Relaxed crystal structures

PtGa2Te4 (P-3m1), relaxed in HSE06+D3:
{"group": "P-3m1", "cell": {"a": 4.039, "c": 12.839}, "sites": [["Pt", "1a", 0, 0, 0], ["Te", "2d", "1/3", "2/3", 0.1026], ["Te", "2d", "2/3", "1/3", 0.3095], ["Ga", "2c", 0, 0, 0.4059]]}

GaTeI (Pnnm), relaxed in HSE06+D3:
{"group": "Pnnm", "cell": {"a": 6.09, "b": 15.812, "c": 4.08}, "sites": [["Ga", "4g", 1.0104, 0.3048, 0], ["Te", "4g", 0.2451, 0.1659, 0], ["I", "4g", 0.2704, 0.4295, 0]]}

GaTeI (P3m1), relaxed in HSE06+D3:
{"group": "P3m1", "cell": {"a": 4.094, "c": 6.897}, "sites": [["Ga", "1a", 0, 0, 0.3], ["Te", "1b", "1/3", "2/3", 0.126], ["I", "1a", 0, 0, 0.659]]}

GaTeI (Pmn21), relaxed in HSE06+D3:
{"group": "Pmn2_1", "cell": {"a": 4.103, "b": 8.253, "c": 5.865}, "sites": [["Ga", "2a", 0, 0.1172, 0.0104], ["Te", "2a", 0, 0.8431, 0.2327], ["I", "2a", 0, 0.3667, 0.2582]]}

GaTeBr (Pmn21), relaxed in HSE06+D3:
{"group": "Pmn2_1", "cell": {"a": 4.066, "b": 7.867, "c": 5.764}, "sites": [["Ga", "2a", 0, 0.1222, 0.01], ["Te", "2a", 0, 0.8315, 0.2277], ["Br", "2a", 0, 0.3577, 0.2523]]}

GaTeBr (Cmc21), relaxed in HSE06+D3:
{"group": "Cmc2_1", "cell": {"a": 4.056, "b": 14.896, "c": 5.892}, "sites": [["Ga", "4a", 0, 0.1905, 0], ["Te", "4a", 0, 0.3413, 0.2269], ["Br", "4a", 0, 0.0711, 0.2549]]}

GaTeBr (Pmn21), relaxed in HSE06+D3:
{"group": "Pmn2_1", "cell": {"a": 4.024, "b": 6.848, "c": 6.706}, "sites": [["Ga", "2a", 0, 0.0701, 0.2], ["Te", "2a", 0, 0.1495, 0.5832], ["Br", "2a", 0, 0.3789, 0.0582]]}

GaTeBr (Pnma), relaxed in HSE06+D3:
{"group": "Pbnm", "cell": {"a": 5.77, "b": 15.668, "c": 4.071}, "sites": [["Ga", "4c", 1.0209, 0.3118, 0.25], ["Te", "4c", 0.2387, 0.1659, 0.25], ["Br", "4c", 0.2618, 0.4303, 0.25]]}
